Relaxed structures: Fm-3m TaN(100) on P4132 Mo3Al2C(100)

5 cells of TaN(100) on 1 of Mo3Al2C(100), with [031] along [010]; the film is strained by −1.3% and −1.3% in the plane and +0.9% along its normal. The learned potential PET-MAD placed the film on the substrate, for up to three pairs of terminations. DFT then relaxed up to 6 Å on each side of the interface, with the rest of the substrate held and the rest of the film rigid, and the same atoms of each slab alone.

The interface (14 Al, 7 C, 21 Mo, 30 N and 30 Ta atoms), relaxed in r2SCAN+rVV10:
102
Lattice="6.8465 0 0 0 6.8465 0 0 0 38.4" pbc="T T F"
Al 5.692 1.255 7.034
Mo 3.247 2.55 7.071
C 4.316 4.152 7.37
Al 0.597 3.223 7.629
Mo 1.369 0.498 7.757
Mo 5.711 5.453 7.986
Mo 2.709 4.857 8.575
Al 3.886 0.49 8.685
C 0.84 5.828 8.915
Mo 4.859 3.079 9.22
Al 2.159 2.248 9.537
Mo 6.521 0.754 9.698
Mo 0.316 4.384 10.282
Al 4.653 5.634 10.423
C 6.094 2.552 10.793
Mo 2.025 6.55 10.812
Al 2.97 3.92 11.217
Mo 4.305 1.396 11.386
Mo 0.875 2.063 11.999
Al 6.389 6.389 12.117
C 2.567 0.856 12.516
Mo 5.467 3.755 12.516
Al 1.254 4.684 12.93
Mo 3.776 5.997 13.066
Mo 3.08 2.589 13.719
Al 5.61 1.246 13.846
Mo 1.393 0.304 14.217
C 4.287 4.287 14.261
Al 0.476 2.95 14.626
Mo 6.029 5.461 14.796
Al 3.873 0.461 15.513
Mo 2.53 4.804 15.45
Mo 4.783 3.131 15.999
C 0.857 6.002 16.031
Al 2.161 2.217 16.383
Mo 6.619 0.937 16.466
Mo 0.297 4.144 17.061
Al 4.781 5.694 17.339
C 5.999 2.436 17.73
Mo 1.964 6.635 17.712
Mo 4.098 1.404 18.017
Al 2.869 4.016 18.074
Ta 6.511 0.758 19.279
Ta 5.43 3.57 19.372
N 1.574 6.831 19.835
Ta 3.796 6.25 20.039
N 4.656 1.598 20.098
Ta 2.396 1.986 20.111
N 0.318 2.551 20.12
N 3.283 4.09 20.054
Ta 1 4.772 20.081
N 5.855 5.679 20.114
Ta 1.77 0.088 22.075
Ta 4.46 1.363 22.145
Ta 0.388 2.884 22.163
Ta 3.063 4.191 22.153
Ta 5.928 5.473 22.184
N 6.542 0.736 22.426
N 2.442 2.135 22.422
N 3.83 6.187 22.439
N 5.155 3.459 22.455
N 1.094 4.893 22.55
N 1.779 0.067 24.254
N 4.512 1.417 24.375
N 0.4 2.805 24.409
N 3.136 4.142 24.393
N 5.852 5.53 24.417
Ta 6.589 0.727 24.727
Ta 2.447 2.081 24.757
Ta 5.183 3.463 24.754
Ta 1.103 4.886 24.752
Ta 3.784 6.216 24.758
Ta 1.727 0.072 26.753
Ta 4.466 1.442 26.753
Ta 0.358 2.811 26.753
Ta 3.096 4.18 26.753
Ta 5.835 5.549 26.753
N 6.514 0.756 26.997
N 2.406 2.126 26.997
N 5.145 3.495 26.997
N 1.037 4.864 26.997
N 3.775 6.234 26.997
N 1.764 0.086 28.992
N 4.502 1.455 28.992
N 0.395 2.824 28.992
N 3.133 4.194 28.992
N 5.872 5.563 28.992
Ta 6.558 0.769 29.256
Ta 2.45 2.138 29.256
Ta 5.189 3.507 29.256
Ta 1.081 4.876 29.256
Ta 3.819 6.246 29.256
Ta 1.749 0.068 31.189
Ta 4.487 1.438 31.189
Ta 0.379 2.807 31.189
Ta 3.118 4.176 31.189
Ta 5.857 5.545 31.189
N 6.542 0.754 31.561
N 2.434 2.123 31.561
N 5.173 3.493 31.561
N 1.065 4.862 31.561
N 3.803 6.231 31.561

The strained slab of Fm-3m TaN(100) alone (30 N and 30 Ta atoms), relaxed in r2SCAN+rVV10:
60
Lattice="6.8465 0 0 0 6.8465 0 0 0 25.6" pbc="T T F"
N 1.741 0.151 6.866
N 4.479 1.521 6.866
N 0.371 2.89 6.867
N 3.11 4.259 6.866
N 5.848 5.628 6.866
Ta 6.532 0.836 7.284
Ta 2.425 2.205 7.284
Ta 5.163 3.575 7.284
Ta 1.056 4.944 7.284
Ta 3.794 6.313 7.284
Ta 1.738 0.152 9.216
Ta 4.477 1.522 9.216
Ta 0.369 2.89 9.216
Ta 3.108 4.259 9.216
Ta 5.847 5.629 9.216
N 6.531 0.837 9.505
N 2.424 2.206 9.505
N 5.163 3.575 9.505
N 1.055 4.944 9.505
N 3.793 6.314 9.505
N 1.746 0.154 11.433
N 4.485 1.524 11.432
N 0.378 2.892 11.432
N 3.117 4.262 11.432
N 5.855 5.631 11.433
Ta 6.541 0.84 11.831
Ta 2.434 2.209 11.831
Ta 5.173 3.578 11.831
Ta 1.065 4.947 11.831
Ta 3.803 6.317 11.831
Ta 1.704 0.147 13.811
Ta 4.443 1.516 13.811
Ta 0.335 2.885 13.811
Ta 3.073 4.255 13.811
Ta 5.812 5.624 13.811
N 6.491 0.831 14.055
N 2.383 2.2 14.055
N 5.122 3.57 14.055
N 1.014 4.939 14.055
N 3.752 6.308 14.055
N 1.741 0.16 16.049
N 4.479 1.53 16.049
N 0.372 2.899 16.049
N 3.11 4.268 16.049
N 5.849 5.637 16.049
Ta 6.535 0.843 16.313
Ta 2.427 2.212 16.313
Ta 5.166 3.582 16.313
Ta 1.058 4.951 16.313
Ta 3.796 6.32 16.313
Ta 1.726 0.143 18.246
Ta 4.464 1.512 18.246
Ta 0.356 2.881 18.246
Ta 3.095 4.251 18.246
Ta 5.834 5.62 18.246
N 6.519 0.829 18.618
N 2.411 2.198 18.618
N 5.15 3.567 18.618
N 1.042 4.937 18.618
N 3.78 6.306 18.618

The interface (14 Al, 7 C, 21 Mo, 30 N and 30 Ta atoms), relaxed in r2SCAN+rVV10:
102
Lattice="6.8465 0 0 0 6.8465 0 0 0 38.4" pbc="T T F"
Al 2.289 1.862 6.921
Mo 6.739 0.859 7.264
Al 4.651 5.839 7.612
Mo 0.247 4.286 7.757
C 5.948 2.663 8.024
Al 2.976 3.885 8.412
Mo 1.985 6.47 8.405
Mo 4.394 1.456 8.732
Mo 0.742 2.014 9.402
Al 6.348 6.327 9.501
C 2.567 0.933 9.846
Mo 5.465 3.733 9.881
Al 1.282 4.637 10.273
Mo 3.78 6.05 10.438
Mo 3.1 2.554 11.053
Al 5.604 1.244 11.206
Mo 1.384 0.321 11.585
C 4.258 4.28 11.563
Al 0.454 2.965 11.999
Mo 5.954 5.47 12.144
Mo 2.567 4.803 12.762
Al 3.881 0.457 12.888
Mo 4.807 3.098 13.272
C 0.842 6.002 13.286
Al 2.2 2.218 13.721
Mo 6.521 0.888 13.811
Mo 0.313 4.26 14.45
Al 4.599 5.587 14.661
C 5.985 2.612 14.988
Mo 2.019 6.562 14.964
Mo 4.331 1.417 15.522
Al 2.786 3.964 15.589
Mo 0.81 2.019 16.188
Al 6.413 6.264 16.318
C 2.579 0.871 16.626
Mo 5.271 3.731 16.692
Mo 3.912 6.264 17.441
Al 0.836 4.289 17.55
Al 5.762 1.312 18.017
Mo 3.037 2.389 18.003
Mo 1.397 0.052 18.119
C 3.764 4.337 18.052
Ta 5.111 3.583 19.568
Ta 2.463 4.821 19.675
Ta 0.999 2.105 19.906
Ta 3.811 0.63 19.971
N 5.742 1.61 20.096
N 1.737 0.004 20.239
N 3.117 2.761 20.231
N 0.291 4.136 20.235
Ta 6.414 6.257 20.258
N 4.431 5.408 20.433
N 2.352 4.783 22.058
Ta 5.835 1.244 22.216
N 1.026 2.005 22.315
N 3.733 0.671 22.446
Ta 3.042 2.797 22.424
Ta 0.362 4.076 22.379
Ta 1.63 6.744 22.358
N 5.132 3.358 22.494
Ta 4.362 5.406 22.502
N 6.442 6.053 22.591
Ta 2.37 4.693 24.32
N 5.867 1.315 24.368
N 1.776 6.792 24.522
N 3.112 2.676 24.586
N 0.347 4.072 24.551
N 4.429 5.393 24.684
Ta 5.181 3.335 24.844
Ta 3.851 0.643 24.855
Ta 1.04 1.999 24.88
Ta 6.551 6.14 24.884
Ta 5.688 1.255 26.83
Ta 2.949 2.624 26.83
Ta 0.21 3.994 26.83
Ta 4.318 5.363 26.83
Ta 1.58 6.732 26.83
N 3.628 0.571 27.074
N 0.889 1.94 27.074
N 4.997 3.309 27.074
N 2.259 4.679 27.074
N 6.367 6.048 27.074
N 5.724 1.242 29.069
N 2.986 2.611 29.069
N 0.247 3.98 29.069
N 4.355 5.349 29.069
N 1.617 6.719 29.069
Ta 3.672 0.559 29.332
Ta 0.933 1.928 29.332
Ta 5.041 3.297 29.332
Ta 2.303 4.667 29.332
Ta 6.411 6.036 29.332
Ta 5.709 1.259 31.265
Ta 2.971 2.628 31.265
Ta 0.232 3.998 31.265
Ta 4.34 5.367 31.265
Ta 1.601 6.736 31.265
N 3.656 0.573 31.638
N 0.917 1.942 31.638
N 5.025 3.312 31.638
N 2.287 4.681 31.638
N 6.395 6.05 31.638

The interface (14 Al, 7 C, 21 Mo, 30 N and 30 Ta atoms), relaxed in r2SCAN+rVV10:
102
Lattice="6.8465 0 0 0 6.8465 0 0 0 38.4" pbc="T T F"
C 4.33 4.23 6.964
Mo 1.5 0.388 7.174
Al 0.253 2.833 7.152
Mo 5.888 5.295 7.426
Mo 2.732 4.867 7.925
Al 4.029 0.559 7.988
C 0.856 5.922 8.455
Mo 4.791 3.133 8.725
Al 2.182 2.234 8.865
Mo 6.521 0.841 9.032
Mo 0.34 4.337 9.676
Al 4.65 5.667 9.818
Mo 2.036 6.544 10.205
C 6.063 2.545 10.254
Al 2.956 3.916 10.607
Mo 4.283 1.361 10.796
Mo 0.88 2.046 11.4
Al 6.393 6.389 11.528
C 2.566 0.843 11.928
Mo 5.467 3.761 11.908
Al 1.254 4.678 12.314
Mo 3.755 5.991 12.439
Mo 3.09 2.624 13.088
Al 5.618 1.276 13.212
Mo 1.429 0.303 13.672
C 4.309 4.272 13.671
Al 0.482 2.974 14.018
Mo 6.018 5.485 14.159
Al 3.939 0.488 14.937
Mo 2.582 4.801 14.892
Mo 4.826 3.11 15.401
C 0.778 5.977 15.428
Al 2.251 2.231 15.721
Mo 6.526 1.01 15.776
Mo 0.31 4.115 16.547
Al 4.717 5.615 16.657
Mo 2.086 6.697 16.841
C 5.914 2.481 17.16
Al 2.786 3.947 17.625
Mo 4.271 1.313 17.697
Mo 0.94 1.948 18.069
Al 6.679 6.285 18.136
N 2.888 4.716 19.386
N 4.099 0.683 19.763
Ta 2.151 6.772 19.913
N 1.291 2.013 20.088
N 6.734 6.079 20.054
Ta 3.377 2.717 20.199
Ta 0.868 4.175 20.164
Ta 6.058 1.284 20.32
N 5.559 3.419 20.27
Ta 4.644 5.385 20.297
Ta 1.521 1.921 22.214
Ta 0.153 6.171 22.224
Ta 4.129 0.586 22.255
Ta 2.766 4.76 22.288
Ta 5.476 3.334 22.367
N 0.703 4.013 22.478
N 6.248 1.334 22.568
N 4.92 5.41 22.562
N 3.485 2.691 22.651
N 2.126 6.761 22.81
N 4.193 0.629 24.444
N 1.42 2.008 24.508
N 2.817 4.712 24.517
N 0.063 6.084 24.501
N 5.556 3.373 24.609
Ta 6.227 1.29 24.906
Ta 3.49 2.655 24.902
Ta 0.773 4.056 24.914
Ta 4.852 5.445 24.898
Ta 2.125 6.799 24.908
Ta 4.166 0.615 26.912
Ta 1.427 1.984 26.912
Ta 5.535 3.353 26.912
Ta 2.796 4.723 26.912
Ta 0.058 6.092 26.912
N 6.214 1.3 27.156
N 3.476 2.669 27.156
N 0.737 4.038 27.156
N 4.845 5.408 27.156
N 2.106 6.777 27.156
N 4.202 0.601 29.151
N 1.464 1.97 29.151
N 5.572 3.34 29.151
N 2.833 4.709 29.151
N 0.095 6.078 29.151
Ta 6.258 1.288 29.414
Ta 3.519 2.657 29.414
Ta 0.781 4.026 29.414
Ta 4.889 5.396 29.414
Ta 2.15 6.765 29.414
Ta 4.187 0.619 31.347
Ta 1.449 1.988 31.347
Ta 5.557 3.357 31.347
Ta 2.818 4.727 31.347
Ta 0.079 6.096 31.347
N 6.242 1.302 31.719
N 3.503 2.671 31.719
N 0.765 4.041 31.719
N 4.873 5.41 31.719
N 2.134 6.779 31.719
